Relaxed point defects in Gd2Si2O7 (P21/c)

Each is one defect in a periodic cell, named by the atoms that it adds and removes. Nearby atoms may have rearranged, and its site needn't be the most stable one. Unless it was free, the lattice is the bulk crystal's, which may come from another functional.

One interstitial He atom (Gd16HeO56Si16), relaxed in r2SCAN with the lattice free:
89
Lattice="6.5739 6.6812 -0.0136 6.5649 -6.6724 -0.0194 17.0125 0.0061 -12.0117" pbc="T T T"
O 20.789 1.437 -11.688
O 27.376 1.449 -11.67
O 22.387 5.954 -11.555
O 24.891 -3.419 -11.465
O 22.393 -0.712 -11.534
O 24.899 3.265 -11.463
Si 25.921 -2.203 -11.06
Si 19.317 -2.182 -11.017
Si 21.802 -6.166 -10.718
Si 21.801 0.546 -10.728
Gd 22.869 -2.649 -10.395
Gd 22.893 4.05 -10.391
O 25.04 -1.125 -10.264
O 18.375 -1.132 -10.226
Gd 18.726 1.167 -10.193
Gd 25.309 1.193 -10.208
O 20.533 -2.74 -10.129
O 22.93 1.551 -10.093
O 20.56 3.899 -10.141
O 16.374 1.485 -10.038
O 14.279 0.072 -9.469
O 20.846 0.111 -9.493
He 23.318 -0.577 -9.218
O 17.843 -3.26 -8.573
O 17.822 3.437 -8.577
O 18.143 -6.045 -7.951
O 22.218 -1.956 -7.963
O 15.738 -1.849 -8.03
O 18.148 0.612 -7.954
Gd 19.947 -2.165 -7.879
Gd 13.372 -2.143 -7.903
O 13.759 2.203 -7.821
O 20.307 2.225 -7.829
Gd 15.797 0.706 -7.676
Gd 22.333 0.782 -7.662
Si 16.878 -2.809 -7.355
Si 16.859 3.823 -7.327
Si 19.356 1.167 -7.054
Si 12.8 1.161 -7.041
O 13.784 -0.085 -6.618
O 20.357 -0.065 -6.629
O 16.289 -4.038 -6.508
O 16.331 2.567 -6.484
O 11.285 -1.894 -6.405
O 17.871 -1.883 -6.407
O 18.85 1.884 -5.651
O 13.842 -2.619 -5.559
O 12.281 1.886 -5.644
O 13.851 4.051 -5.531
O 9.787 0.079 -5.437
O 16.354 0.061 -5.442
Si 10.777 -1.163 -5.009
Si 17.35 -1.169 -5.006
Si 13.268 -3.849 -4.706
Si 13.271 2.815 -4.694
Gd 7.79 -0.737 -4.371
Gd 14.357 -0.736 -4.391
O 9.826 -2.215 -4.231
O 16.399 -2.223 -4.233
Gd 10.202 2.143 -4.158
Gd 16.771 2.139 -4.189
O 12.001 -0.608 -4.126
O 12.008 6.06 -4.105
O 14.411 1.847 -4.024
O 7.847 1.862 -4.011
O 12.305 -3.404 -3.482
O 12.307 3.258 -3.471
O 9.357 -0.069 -2.591
O 15.936 -0.072 -2.596
O 13.828 -1.486 -2.054
O 9.652 -3.954 -1.956
O 7.254 -1.489 -2.033
Gd 4.905 -1.183 -1.856
Gd 11.473 -1.191 -1.894
O 9.657 2.726 -1.934
O 5.273 1.122 -1.826
O 11.828 1.122 -1.838
Gd 7.302 -4.076 -1.681
Gd 7.306 2.6 -1.676
Si 8.404 -0.529 -1.366
Si 8.402 6.153 -1.361
Si 4.313 2.173 -1.055
Si 10.88 2.172 -1.054
O 5.301 -3.274 -0.605
O 5.304 3.407 -0.619
O 7.8 -5.973 -0.523
O 9.408 -1.486 -0.455
O 7.826 0.7 -0.513
O 2.823 -1.457 -0.399

One interstitial N atom (Gd16NO56Si16, net moment 1 μB), relaxed in r2SCAN with the lattice free:
89
Lattice="6.6624 6.7626 -0.0368 6.5047 -6.6067 0.0867 16.974 0.3132 -11.8855" pbc="T T T"
O 22.353 -0.384 -11.51
O 20.802 1.794 -11.532
O 27.41 1.899 -11.502
O 22.439 6.313 -11.53
O 24.826 3.771 -11.348
O 24.73 -2.914 -11.215
Si 19.155 -1.773 -10.839
Si 25.8 -1.764 -10.81
Si 21.858 0.867 -10.622
Si 21.749 -5.818 -10.542
Gd 22.826 4.434 -10.288
Gd 22.594 -2.38 -10.214
O 18.251 -0.719 -10.038
Gd 18.742 1.573 -9.987
O 16.379 1.764 -9.951
O 22.943 1.923 -9.971
O 20.487 4.265 -9.996
O 20.301 -2.468 -9.932
N 24.998 -0.449 -9.931
Gd 25.412 1.904 -9.898
O 23.805 -0.638 -9.399
O 14.335 0.333 -9.379
O 20.924 0.352 -9.394
O 17.821 -3.016 -8.489
O 17.9 3.583 -8.525
O 15.695 -1.68 -7.892
O 22.182 -1.742 -7.8
O 18.21 0.827 -7.779
O 18.133 -5.713 -7.706
Gd 13.363 -2.024 -7.674
Gd 19.904 -1.864 -7.652
O 13.782 2.422 -7.717
O 20.343 2.459 -7.743
Gd 15.842 0.889 -7.581
Gd 22.492 0.895 -7.643
Si 16.922 3.994 -7.297
Si 16.843 -2.653 -7.245
Si 12.857 1.368 -6.904
Si 19.436 1.407 -6.915
O 13.825 0.113 -6.498
O 20.432 0.182 -6.486
O 16.272 -3.899 -6.426
O 11.255 -1.76 -6.373
O 16.401 2.762 -6.414
O 17.841 -1.711 -6.301
O 12.339 2.089 -5.507
O 18.929 2.148 -5.52
O 13.836 -2.446 -5.395
O 9.799 0.205 -5.372
O 13.9 4.26 -5.436
O 16.365 0.273 -5.334
Si 10.78 -1.037 -4.951
Si 17.356 -0.96 -4.903
Si 13.322 3.042 -4.575
Si 13.246 -3.67 -4.541
Gd 7.807 -0.598 -4.288
Gd 14.376 -0.526 -4.253
O 9.836 -2.093 -4.168
Gd 10.23 2.287 -4.151
O 16.401 -2.012 -4.128
O 12.012 -0.483 -4.085
Gd 16.831 2.347 -4.084
O 12.081 6.221 -4.135
O 7.883 1.973 -3.96
O 14.467 2.077 -3.912
O 12.349 3.484 -3.362
O 12.28 -3.215 -3.327
O 9.365 0.019 -2.483
O 15.937 0.126 -2.469
O 7.25 -1.359 -1.961
O 13.826 -1.267 -1.945
Gd 4.884 -1.145 -1.853
O 5.264 1.195 -1.863
O 9.678 2.834 -1.917
O 9.602 -3.815 -1.825
Gd 11.465 -1.08 -1.848
O 11.858 1.243 -1.838
Gd 7.264 -3.956 -1.564
Gd 7.335 2.697 -1.63
Si 8.381 -0.393 -1.261
Si 8.457 6.301 -1.335
Si 4.327 2.223 -1.04
Si 10.913 2.285 -1.049
O 5.225 -3.231 -0.575
O 5.309 3.468 -0.611
O 7.741 -5.818 -0.372
O 7.832 0.861 -0.43
O 2.767 -1.393 -0.331
O 9.351 -1.327 -0.287

One interstitial Zn atom (Gd16O56Si16Zn), relaxed in r2SCAN with the lattice free:
89
Lattice="6.6677 6.8501 -0.1822 6.4856 -6.6715 0.1045 17.0713 0.4885 -12.2259" pbc="T T T"
O 27.448 2.162 -11.989
O 20.834 2.035 -11.908
O 22.444 6.612 -11.928
O 22.397 -0.181 -11.785
O 24.984 3.908 -11.735
O 24.856 -2.903 -11.649
Si 25.857 -1.663 -11.282
Si 19.309 -1.676 -11.152
Si 21.839 1.094 -10.98
Si 21.726 -5.635 -10.834
Gd 22.94 4.743 -10.764
Gd 22.844 -2.071 -10.618
O 24.937 -0.563 -10.489
Gd 25.308 1.895 -10.492
O 18.341 -0.614 -10.42
Gd 18.751 1.676 -10.413
O 20.595 4.569 -10.437
O 22.999 2.039 -10.299
O 20.524 -2.219 -10.244
O 16.393 1.956 -10.228
O 14.23 0.621 -9.722
O 20.89 0.656 -9.737
O 18 3.963 -8.946
O 17.957 -2.862 -8.798
Gd 19.772 5.757 -8.593
O 15.956 -1.249 -8.401
O 22.36 -1.364 -8.243
O 18.259 1.125 -8.122
O 18.225 -5.69 -8.03
Gd 20.036 -1.769 -7.969
O 13.835 2.683 -7.967
Gd 15.905 1.17 -7.879
Gd 22.426 1.177 -7.931
O 20.55 2.518 -7.828
Si 17.055 4.354 -7.697
Si 16.967 -2.305 -7.647
Si 19.475 1.521 -7.158
Si 12.873 1.659 -7.18
O 16.306 -3.543 -6.82
O 16.475 3.124 -6.845
O 17.955 -1.409 -6.656
O 20.42 0.241 -6.743
O 13.889 0.458 -6.747
Zn 14.382 -2.669 -6.609
O 11.32 -1.462 -6.609
O 12.225 2.293 -5.809
O 18.943 2.265 -5.765
O 16.467 0.542 -5.608
O 13.882 4.337 -5.632
O 9.875 0.483 -5.501
Si 10.847 -0.807 -5.155
Si 17.471 -0.703 -5.224
Si 13.219 3.149 -4.788
O 14.334 -2.971 -4.578
Gd 14.434 -0.547 -4.584
O 9.877 -1.915 -4.465
O 16.532 -1.788 -4.501
Gd 16.667 2.678 -4.477
Gd 7.856 -0.615 -4.372
Gd 10.047 2.659 -4.371
O 12.176 6.4 -4.363
Si 13.134 -4.014 -4.308
O 12.125 -0.485 -4.243
O 14.374 2.174 -4.145
O 7.544 1.52 -3.684
O 12.224 3.534 -3.57
O 12.034 -3.379 -3.331
O 15.837 -0.005 -2.644
O 9.42 -0.085 -2.545
O 7.224 -1.399 -2.056
O 9.663 2.857 -2.104
O 9.549 -3.948 -1.952
O 13.749 -1.424 -1.949
Gd 4.892 -1.111 -1.938
Gd 11.477 -1.055 -1.941
O 11.885 1.275 -1.902
O 5.278 1.143 -1.757
Gd 7.207 -4.132 -1.617
Gd 7.29 2.688 -1.626
Si 8.422 6.248 -1.495
Si 8.385 -0.468 -1.371
Si 10.902 2.346 -1.198
Si 4.283 2.234 -1.119
O 5.254 3.501 -0.687
O 5.211 -3.245 -0.594
O 7.856 0.792 -0.512
O 7.707 -5.985 -0.391
O 9.327 -1.444 -0.424
O 2.77 -1.487 -0.336
